Relaxed point defects in Zr6N5 (C2/m)

Each is one defect in a periodic cell, named by the atoms that it adds and removes. Nearby atoms may have rearranged, and its site needn't be the most stable one. Unless it was free, the lattice is the bulk crystal's, which may come from another functional.

O in place of one N atom (N29OZr36), relaxed in r2SCAN:
66
Lattice="0 9.7394 0 -8.4496 -4.8697 -0.0031 -3.7804 0 10.5895" pbc="T T T"
N -8.446 -4.865 0.006
N -2.816 1.615 0.002
N -5.631 3.253 -0.003
N -0.003 3.253 0.002
N -2.815 4.865 0
N -5.634 6.486 -0.003
Zr -7.498 -3.195 1.28
Zr -4.725 -1.678 1.308
Zr -7.461 -0.002 1.285
Zr -1.854 -0.033 1.252
Zr -4.714 1.676 1.307
Zr -7.536 3.196 1.306
Zr -1.913 3.228 1.283
Zr -4.639 4.865 1.288
Zr -1.897 6.552 1.309
N -6.587 -1.608 2.646
N -6.577 1.602 2.646
O -0.945 1.591 2.647
N -3.752 3.262 2.645
N -3.762 6.472 2.646
N -0.945 8.154 2.647
Zr -8.427 -1.641 4.009
Zr -5.7 -0.005 4.003
Zr -8.443 1.683 3.982
Zr -2.842 1.675 4.012
Zr -5.615 3.192 3.983
Zr -8.486 4.836 4.04
Zr -2.879 4.868 4.006
Zr -5.626 6.545 3.984
Zr -2.804 8.066 3.986
N -10.336 -1.617 5.29
N -4.709 -1.617 5.295
N -7.525 -0.005 5.291
N -1.894 0.004 5.285
N -4.706 1.617 5.295
N -7.523 3.254 5.294
N -4.704 4.87 5.298
N -7.524 6.484 5.29
N -1.891 6.489 5.299
Zr -9.424 -3.191 6.59
Zr -6.612 -1.689 6.594
Zr -9.35 0 6.58
Zr -3.707 -0.002 6.579
Zr -6.609 1.68 6.586
Zr -9.427 3.195 6.596
Zr -3.787 3.19 6.597
Zr -6.525 4.872 6.579
Zr -3.792 6.552 6.595
N -8.469 -1.601 7.941
N -8.472 1.604 7.938
N -2.835 1.604 7.942
N -5.651 3.269 7.94
N -5.649 6.473 7.943
N -2.835 8.134 7.942
Zr -10.334 -1.68 9.284
Zr -7.595 0.003 9.302
Zr -10.329 1.683 9.286
Zr -4.697 1.679 9.291
Zr -7.508 3.181 9.287
Zr -10.413 4.867 9.302
Zr -4.771 4.87 9.301
Zr -7.511 6.55 9.295
Zr -4.693 8.065 9.285
N -6.598 -1.616 10.587
N -9.416 0.001 10.583
N -3.779 6.489 10.586

One interstitial He atom (HeN10Zr12), relaxed in r2SCAN with the lattice free:
23
Lattice="5.6657 0 0.0072 0.9364 4.8955 5.3171 13.2043 0 10.6486" pbc="T T T"
N 4.7 1.538 2.711
Zr 8.53 1.637 4.082
Zr 5.719 3.054 4.052
N 6.608 1.558 5.381
N 3.763 3.217 5.371
N 6.574 4.838 5.372
Zr 10.342 1.628 6.712
Zr 7.51 3.133 6.716
Zr 4.785 4.838 6.689
N 8.492 1.576 8.028
N 11.302 3.244 8.035
Zr 12.321 1.728 9.376
Zr 9.466 3.144 9.399
Zr 6.535 4.838 9.406
N 16.031 1.564 10.702
N 13.21 3.224 10.706
N 10.378 4.838 10.704
Zr 14.112 1.648 12.04
Zr 11.278 3.153 12.029
Zr 14.2 4.838 11.991
N 15.095 3.206 13.353
He 17.895 4.838 14.599
Zr 15.84 4.838 14.727

One interstitial P atom (N30PZr36), relaxed in r2SCAN with the lattice free:
67
Lattice="0 9.7871 0 8.5 -4.8936 0.0114 3.7926 0 -10.6256" pbc="T T T"
N 9.45 -3.258 -10.603
N 6.63 -1.624 -10.62
N 3.803 -0.001 -10.61
N 9.468 -0.001 -10.61
N 6.63 1.621 -10.62
N 3.811 3.313 -10.59
N 9.45 3.256 -10.603
N 6.594 4.892 -10.592
N 3.811 6.472 -10.59
Zr 10.374 -1.677 -9.298
Zr 7.632 -0.001 -9.337
Zr 4.718 1.692 -9.31
Zr 10.374 1.675 -9.298
Zr 7.53 3.191 -9.301
Zr 4.798 4.892 -9.325
Zr 10.469 4.892 -9.326
Zr 7.53 6.594 -9.301
Zr 4.718 8.093 -9.31
N 11.35 -3.276 -7.98
N 8.513 -1.611 -7.965
N 8.513 1.609 -7.965
N 11.35 3.274 -7.98
N 5.677 3.274 -7.95
N 5.677 6.511 -7.95
Zr 9.497 -3.193 -6.629
Zr 6.653 -1.677 -6.633
Zr 3.728 -0.001 -6.616
Zr 9.395 -0.001 -6.593
Zr 6.653 1.675 -6.633
Zr 3.809 3.199 -6.632
Zr 9.497 3.191 -6.629
Zr 6.558 4.892 -6.605
Zr 3.809 6.586 -6.632
N 4.715 -1.58 -5.352
N 4.715 1.578 -5.352
N 7.577 -3.258 -5.327
N 10.397 -1.624 -5.311
N 1.932 -0.001 -5.35
N 7.559 -0.001 -5.32
N 10.397 1.621 -5.311
N 7.577 3.256 -5.327
N 4.724 4.892 -5.331
Zr 5.608 3.138 -4.059
Zr 8.649 4.892 -4.072
Zr 5.608 6.647 -4.059
Zr 8.488 -1.677 -4
Zr 5.744 -0.001 -4.041
Zr 2.823 1.69 -4.025
Zr 8.488 1.675 -4
Zr 2.892 4.892 -4.038
Zr 2.823 8.095 -4.025
N 6.617 -1.602 -2.652
N 0.969 1.613 -2.663
N 6.617 1.599 -2.652
N 3.765 3.278 -2.653
P 6.617 4.892 -2.652
N 3.765 6.507 -2.653
N 0.969 8.172 -2.663
Zr 4.747 -1.677 -1.305
Zr 1.842 -0.001 -1.278
Zr 7.49 -0.001 -1.264
Zr 4.747 1.675 -1.305
Zr 1.911 3.201 -1.291
Zr 1.911 6.584 -1.291
Zr 7.626 -3.14 -1.245
Zr 7.626 3.138 -1.245
Zr 4.585 4.892 -1.233

One interstitial S atom (N30SZr36), relaxed in r2SCAN with the lattice free:
67
Lattice="0 9.781 0 8.4972 -4.8905 0.0121 3.7904 0 -10.6216" pbc="T T T"
N 9.466 -0.001 -10.609
N 3.807 3.318 -10.592
N 6.587 4.889 -10.603
N 3.807 6.461 -10.592
Zr 10.363 -1.687 -9.308
Zr 7.621 -0.001 -9.349
Zr 4.716 1.684 -9.317
Zr 10.363 1.685 -9.308
Zr 7.531 3.191 -9.304
Zr 4.797 4.889 -9.342
Zr 10.462 4.889 -9.334
Zr 7.531 6.588 -9.304
Zr 4.716 8.095 -9.317
N 8.51 -1.604 -7.974
N 2.855 1.622 -7.998
N 8.51 1.602 -7.974
N 5.668 3.267 -7.963
N 5.668 6.512 -7.963
N 2.855 8.157 -7.998
Zr 9.488 -3.193 -6.645
Zr 6.657 -1.687 -6.64
Zr 3.725 -0.001 -6.618
Zr 9.399 -0.001 -6.599
Zr 6.657 1.685 -6.64
Zr 3.806 3.204 -6.644
Zr 9.488 3.191 -6.645
Zr 6.558 4.889 -6.614
Zr 3.806 6.574 -6.644
N 4.715 -1.573 -5.369
N 1.935 -0.001 -5.357
N 4.715 1.571 -5.369
N 10.394 -1.624 -5.326
N 7.554 -0.001 -5.34
N 10.394 1.622 -5.326
N 7.57 3.263 -5.314
N 4.736 4.889 -5.323
N 7.57 6.516 -5.314
Zr 5.593 3.108 -4.087
Zr 8.676 4.889 -4.108
Zr 5.593 6.67 -4.087
Zr 8.489 -1.673 -4.006
Zr 5.747 -0.001 -4.039
Zr 2.824 1.695 -4.031
Zr 8.489 1.671 -4.006
Zr 2.895 4.889 -4.044
Zr 2.824 8.084 -4.031
N 9.447 -3.291 -2.665
N 6.615 -1.626 -2.663
N 6.615 1.624 -2.663
N 3.783 3.289 -2.662
N 9.447 3.289 -2.665
S 6.615 4.889 -2.663
N 3.783 6.49 -2.662
Zr 4.74 -1.673 -1.321
Zr 1.837 -0.001 -1.295
Zr 7.482 -0.001 -1.288
Zr 4.74 1.671 -1.321
Zr 1.908 3.193 -1.308
Zr 1.908 6.585 -1.308
Zr 7.637 -3.111 -1.24
Zr 7.637 3.108 -1.24
Zr 4.553 4.889 -1.218
N 2.835 -1.624 -0.001
N 2.835 1.622 -0.001
N 5.659 3.263 -0.013
N 8.494 4.889 -0.004
N 5.659 6.516 -0.013

One interstitial B atom (BN30Zr36), relaxed in r2SCAN with the lattice free:
67
Lattice="0 9.7538 0 8.4672 -4.8769 0.009 3.7809 0 -10.6034" pbc="T T T"
N 9.434 -3.247 -10.571
N 6.616 -1.618 -10.597
N 3.802 -0.001 -10.586
N 6.616 1.616 -10.597
N 9.434 3.245 -10.571
N 3.801 3.262 -10.601
N 6.609 4.876 -10.587
N 3.801 6.49 -10.601
Zr 10.365 -1.659 -9.274
Zr 7.624 -0.001 -9.304
Zr 4.711 1.697 -9.289
Zr 10.365 1.657 -9.274
Zr 7.515 3.187 -9.286
Zr 4.786 4.876 -9.294
Zr 10.442 4.876 -9.295
Zr 7.515 6.564 -9.286
Zr 4.711 8.055 -9.289
N 2.844 1.605 -7.961
N 2.844 8.147 -7.961
N 8.493 -1.623 -7.942
N 8.493 1.621 -7.942
N 5.675 3.27 -7.931
N 5.675 6.482 -7.931
Zr 9.471 -3.189 -6.597
Zr 6.621 -1.659 -6.61
Zr 3.733 -0.001 -6.598
Zr 9.362 -0.001 -6.58
Zr 6.621 1.657 -6.61
Zr 3.808 3.178 -6.603
Zr 9.471 3.187 -6.597
Zr 6.544 4.876 -6.588
Zr 3.808 6.573 -6.603
N 7.552 -3.247 -5.313
N 4.718 -1.615 -5.291
N 1.91 -0.001 -5.305
N 7.547 -0.001 -5.283
N 4.718 1.613 -5.291
N 7.552 3.245 -5.313
N 1.903 3.259 -5.296
N 4.717 4.876 -5.306
N 1.903 6.493 -5.296
Zr 8.464 -1.679 -3.99
Zr 5.722 -0.001 -4.037
Zr 2.817 1.677 -4.006
Zr 8.464 1.677 -3.99
Zr 5.657 3.228 -3.968
Zr 2.889 4.876 -4.018
Zr 8.509 4.876 -3.969
Zr 5.657 6.524 -3.968
Zr 2.817 8.075 -4.006
N 6.603 -1.586 -2.64
N 0.972 1.613 -2.645
N 6.603 1.584 -2.64
N 3.766 3.261 -2.644
B 6.603 4.876 -2.64
N 3.766 6.49 -2.644
N 0.972 8.138 -2.645
Zr 7.548 -3.23 -1.312
Zr 4.741 -1.679 -1.29
Zr 1.849 -0.001 -1.271
Zr 4.741 1.677 -1.29
Zr 1.921 3.198 -1.283
Zr 7.548 3.228 -1.312
Zr 4.696 4.876 -1.311
Zr 1.921 6.554 -1.283
Zr 7.483 -0.001 -1.243
N 5.658 -0.001 0.003

One interstitial O atom (N30OZr36), relaxed in r2SCAN with the lattice free:
67
Lattice="0 9.7306 0 8.4575 -4.8653 0.0134 3.771 0 -10.5813" pbc="T T T"
N 6.589 -1.619 -10.569
N 9.425 -0.001 -10.555
N 6.589 1.617 -10.569
Zr 10.318 -1.687 -9.269
Zr 7.584 -0.001 -9.299
Zr 4.688 1.671 -9.275
Zr 10.318 1.684 -9.269
Zr 7.507 3.184 -9.27
Zr 4.775 4.864 -9.32
Zr 10.407 4.864 -9.268
Zr 7.507 6.544 -9.27
Zr 4.688 8.058 -9.275
N 8.469 -1.594 -7.93
N 2.843 1.612 -7.937
N 8.469 1.592 -7.93
N 5.637 3.251 -7.937
N 5.637 6.477 -7.937
N 2.843 8.116 -7.937
Zr 9.431 -3.187 -6.591
Zr 6.62 -1.687 -6.592
Zr 3.705 -0.001 -6.554
Zr 9.353 -0.001 -6.562
Zr 6.62 1.684 -6.592
Zr 3.792 3.192 -6.599
Zr 9.431 3.184 -6.591
Zr 6.531 4.864 -6.593
Zr 3.792 6.536 -6.599
N 4.711 -1.608 -5.285
N 1.885 -0.001 -5.275
N 7.513 -0.001 -5.306
N 4.711 1.605 -5.285
N 1.891 3.246 -5.306
N 7.525 3.26 -5.257
N 4.729 4.864 -5.263
N 1.891 6.483 -5.306
N 7.525 6.469 -5.257
Zr 8.451 -1.66 -3.975
Zr 5.718 -0.001 -3.994
Zr 2.807 1.684 -3.985
Zr 8.451 1.658 -3.975
Zr 5.612 3.168 -4.008
Zr 2.872 4.864 -4.012
Zr 8.55 4.864 -4.023
Zr 5.612 6.561 -4.008
Zr 2.807 8.044 -3.985
N 9.372 -3.288 -2.638
N 6.583 -1.651 -2.64
N 6.583 1.649 -2.64
N 3.794 3.286 -2.642
N 9.372 3.286 -2.638
O 6.583 4.864 -2.64
N 3.794 6.443 -2.642
Zr 7.555 -3.17 -1.272
Zr 4.715 -1.66 -1.305
Zr 1.837 -0.001 -1.281
Zr 7.449 -0.001 -1.285
Zr 4.715 1.658 -1.305
Zr 1.902 3.179 -1.308
Zr 7.555 3.168 -1.272
Zr 4.616 4.864 -1.257
Zr 1.902 6.55 -1.308
N 8.456 -1.608 0.006
N 8.456 1.605 0.006
N 5.642 3.26 -0.022
N 2.824 4.864 -0.019
N 8.438 4.864 -0.017
N 5.642 6.469 -0.022

One interstitial Be atom (BeN30Zr36), relaxed in r2SCAN with the lattice free:
67
Lattice="0 9.7656 0 8.4755 -4.8828 0.0056 3.7889 0 -10.6165" pbc="T T T"
N 9.436 -3.244 -10.585
N 3.811 -0.001 -10.588
N 9.436 3.242 -10.585
N 3.803 3.274 -10.609
N 6.602 4.882 -10.596
N 3.803 6.49 -10.609
Zr 10.367 -1.665 -9.293
Zr 7.624 -0.001 -9.329
Zr 4.711 1.7 -9.307
Zr 10.367 1.662 -9.293
Zr 7.518 3.188 -9.305
Zr 4.791 4.882 -9.313
Zr 10.445 4.882 -9.332
Zr 7.518 6.576 -9.305
Zr 4.711 8.064 -9.307
N 11.314 -3.279 -7.975
N 8.494 -1.621 -7.962
N 8.494 1.619 -7.962
N 11.314 3.277 -7.975
N 5.674 3.277 -7.949
N 5.674 6.487 -7.949
Zr 9.471 -3.19 -6.619
Zr 6.622 -1.665 -6.631
Zr 3.722 -0.001 -6.617
Zr 9.365 -0.001 -6.595
Zr 6.622 1.662 -6.631
Zr 3.802 3.181 -6.623
Zr 9.471 3.188 -6.619
Zr 6.543 4.882 -6.592
Zr 3.802 6.582 -6.623
N 7.553 -3.244 -5.34
N 4.71 -1.609 -5.32
N 1.911 -0.001 -5.333
N 7.55 -0.001 -5.299
N 4.711 1.607 -5.32
N 7.553 3.242 -5.34
N 1.895 3.265 -5.307
N 4.702 4.882 -5.342
N 1.895 6.498 -5.307
Zr 8.459 -1.69 -4.008
Zr 5.721 -0.001 -4.049
Zr 2.808 1.681 -4.02
Zr 8.459 1.688 -4.008
Zr 5.636 3.199 -4.003
Zr 2.897 4.882 -4.036
Zr 8.544 4.882 -4.012
Zr 5.636 6.564 -4.003
Zr 2.808 8.082 -4.02
N 6.6 -1.573 -2.654
N 0.979 1.625 -2.657
N 6.6 1.57 -2.654
N 3.746 3.255 -2.656
Be 6.6 4.882 -2.654
N 3.746 6.508 -2.656
N 0.979 8.138 -2.657
Zr 7.563 -3.201 -1.304
Zr 4.741 -1.69 -1.3
Zr 1.827 -0.001 -1.277
Zr 7.478 -0.001 -1.259
Zr 4.741 1.688 -1.3
Zr 1.916 3.199 -1.294
Zr 7.563 3.199 -1.304
Zr 4.656 4.882 -1.296
Zr 1.916 6.564 -1.294
N 2.829 -1.618 -0.007
N 5.65 -0.001 -0.009
N 2.829 1.615 -0.007

One interstitial C atom (CN30Zr36), relaxed in r2SCAN with the lattice free:
67
Lattice="0 9.7408 0 8.4582 -4.8704 0.0103 3.7751 0 -10.5897" pbc="T T T"
N 9.423 -3.252 -10.569
N 6.607 -1.618 -10.581
N 3.784 -0.001 -10.585
N 9.431 -0.001 -10.579
N 6.607 1.616 -10.581
N 9.423 3.25 -10.569
Zr 10.35 -1.662 -9.266
Zr 7.611 -0.001 -9.29
Zr 4.703 1.689 -9.28
Zr 10.35 1.66 -9.266
Zr 7.507 3.186 -9.276
Zr 4.781 4.869 -9.294
Zr 10.428 4.869 -9.273
Zr 7.507 6.553 -9.276
Zr 4.703 8.049 -9.28
N 8.483 -1.619 -7.931
N 2.843 1.606 -7.948
N 8.483 1.616 -7.931
N 5.664 3.263 -7.924
N 5.664 6.476 -7.924
N 2.843 8.133 -7.948
Zr 9.458 -3.188 -6.585
Zr 6.616 -1.662 -6.595
Zr 3.726 -0.001 -6.578
Zr 9.354 -0.001 -6.572
Zr 6.616 1.66 -6.595
Zr 3.804 3.179 -6.592
Zr 9.458 3.186 -6.585
Zr 6.537 4.869 -6.588
Zr 3.804 6.56 -6.592
N 7.542 -3.252 -5.292
N 4.718 -1.617 -5.276
N 1.896 -0.001 -5.283
N 7.534 -0.001 -5.282
N 4.718 1.615 -5.276
N 7.542 3.25 -5.292
N 1.901 3.252 -5.29
N 4.723 4.869 -5.286
N 1.901 6.486 -5.29
Zr 8.456 -1.67 -3.979
Zr 5.716 -0.001 -4.024
Zr 2.816 1.674 -3.996
Zr 8.456 1.668 -3.979
Zr 5.657 3.236 -3.955
Zr 2.879 4.869 -4.011
Zr 8.484 4.869 -3.954
Zr 5.657 6.503 -3.955
Zr 2.816 8.065 -3.996
N 6.595 -1.603 -2.636
N 0.958 1.603 -2.642
N 6.595 1.601 -2.636
N 3.774 3.265 -2.64
C 6.595 4.869 -2.636
N 3.774 6.474 -2.64
N 0.958 8.136 -2.642
Zr 7.533 -3.238 -1.316
Zr 4.734 -1.67 -1.292
Zr 1.853 -0.001 -1.271
Zr 4.734 1.668 -1.292
Zr 1.916 3.194 -1.286
Zr 7.533 3.236 -1.316
Zr 4.706 4.869 -1.317
Zr 1.916 6.544 -1.286
Zr 7.474 -0.001 -1.248
N 0.014 3.254 -0.006
N 2.836 4.869 0.001
N 0.014 6.485 -0.006

One interstitial F atom (FN30Zr36), relaxed in r2SCAN with the lattice free:
67
Lattice="0 9.742 0 8.4669 -4.871 0.0075 3.7827 0 -10.6112" pbc="T T T"
N 6.607 -1.621 -10.598
N 9.441 -0.001 -10.585
N 6.607 1.619 -10.598
N 3.788 3.271 -10.603
N 3.788 6.469 -10.603
Zr 10.328 -1.69 -9.289
Zr 7.6 -0.001 -9.336
Zr 4.709 1.666 -9.291
Zr 10.328 1.687 -9.289
Zr 7.523 3.18 -9.285
Zr 4.782 4.87 -9.336
Zr 10.429 4.87 -9.316
Zr 7.523 6.559 -9.285
Zr 4.709 8.074 -9.291
N 8.484 -1.59 -7.957
N 2.849 1.611 -7.963
N 8.484 1.588 -7.957
N 5.652 3.258 -7.958
N 5.652 6.482 -7.958
N 2.849 8.129 -7.963
Zr 9.445 -3.183 -6.629
Zr 6.64 -1.69 -6.625
Zr 3.719 -0.001 -6.585
Zr 9.368 -0.001 -6.578
Zr 6.64 1.687 -6.625
Zr 3.792 3.203 -6.631
Zr 9.445 3.18 -6.629
Zr 6.538 4.87 -6.597
Zr 3.792 6.537 -6.631
N 4.713 -1.6 -5.319
N 10.36 -1.621 -5.316
N 1.907 -0.001 -5.311
N 7.527 -0.001 -5.329
N 4.713 1.598 -5.319
N 10.36 1.619 -5.316
N 7.532 3.265 -5.264
N 4.742 4.87 -5.271
N 7.532 6.475 -5.264
Zr 5.579 3.103 -4.064
Zr 8.645 4.87 -4.094
Zr 5.579 6.637 -4.064
Zr 8.463 -1.666 -3.99
Zr 5.731 -0.001 -4
Zr 2.808 1.695 -3.993
Zr 8.463 1.664 -3.99
Zr 2.884 4.87 -4.019
Zr 2.808 8.045 -3.993
N 9.37 -3.298 -2.653
N 6.593 -1.668 -2.651
N 6.593 1.666 -2.651
N 9.37 3.296 -2.653
F 6.593 4.87 -2.651
N 3.815 3.296 -2.649
N 3.815 6.444 -2.649
Zr 4.722 -1.666 -1.313
Zr 1.834 -0.001 -1.291
Zr 7.454 -0.001 -1.302
Zr 4.722 1.664 -1.313
Zr 1.91 3.174 -1.317
Zr 1.91 6.566 -1.317
Zr 7.606 -3.105 -1.239
Zr 7.606 3.103 -1.239
Zr 4.54 4.87 -1.209
N 5.654 3.265 -0.038
N 2.811 4.87 0.001
N 8.443 4.87 -0.032
N 5.654 6.475 -0.038

One interstitial Li atom (LiN30Zr36), relaxed in r2SCAN with the lattice free:
67
Lattice="0 9.7724 0 8.4841 -4.8862 0.0036 3.7952 0 -10.6141" pbc="T T T"
N 9.454 -3.255 -10.589
N 3.83 -0.009 -10.584
N 9.454 3.238 -10.589
N 3.816 3.272 -10.595
N 6.616 4.877 -10.591
N 3.816 6.483 -10.595
Zr 10.465 4.877 -9.352
Zr 10.38 -1.683 -9.297
Zr 7.637 -0.009 -9.337
Zr 4.727 1.688 -9.31
Zr 10.38 1.666 -9.297
Zr 7.54 3.18 -9.304
Zr 4.808 4.877 -9.32
Zr 7.54 6.575 -9.304
Zr 4.727 8.067 -9.31
N 11.335 -3.292 -7.978
N 8.511 -1.619 -7.966
N 8.511 1.602 -7.966
N 5.686 3.275 -7.954
N 11.335 3.275 -7.978
N 5.686 6.48 -7.954
Zr 9.481 -3.198 -6.627
Zr 6.641 -1.683 -6.635
Zr 3.729 -0.009 -6.615
Zr 9.385 -0.009 -6.594
Zr 6.641 1.666 -6.635
Zr 3.81 3.181 -6.625
Zr 9.481 3.18 -6.627
Zr 6.556 4.877 -6.58
Zr 3.81 6.574 -6.625
N 4.707 4.877 -5.351
N 7.567 -3.255 -5.342
N 4.722 -1.614 -5.341
N 7.57 -0.009 -5.302
N 4.722 1.597 -5.341
N 7.567 3.238 -5.342
N 1.902 3.262 -5.309
N 1.902 6.493 -5.309
N 1.921 9.764 -5.344
Zr 8.609 4.877 -4.061
Zr 8.472 -1.707 -4.011
Zr 5.734 -0.009 -4.042
Zr 2.82 1.679 -4.018
Zr 8.472 1.689 -4.011
Zr 5.624 3.143 -4.033
Zr 2.918 4.877 -4.034
Zr 5.624 6.612 -4.033
Zr 2.82 8.076 -4.018
N 6.613 -1.576 -2.659
N 0.988 1.617 -2.663
N 6.613 1.559 -2.659
N 3.754 3.252 -2.658
Li 6.613 4.877 -2.659
N 3.754 6.503 -2.658
N 0.988 8.138 -2.663
Zr 7.602 -3.16 -1.285
Zr 4.754 -1.707 -1.306
Zr 1.824 -0.009 -1.288
Zr 7.492 -0.009 -1.276
Zr 4.754 1.689 -1.306
Zr 7.602 3.143 -1.285
Zr 1.922 3.19 -1.304
Zr 4.617 4.877 -1.257
Zr 1.922 6.565 -1.304
N 2.84 -1.624 -0.013
N 5.656 -0.009 -0.016
N 2.84 1.607 -0.013
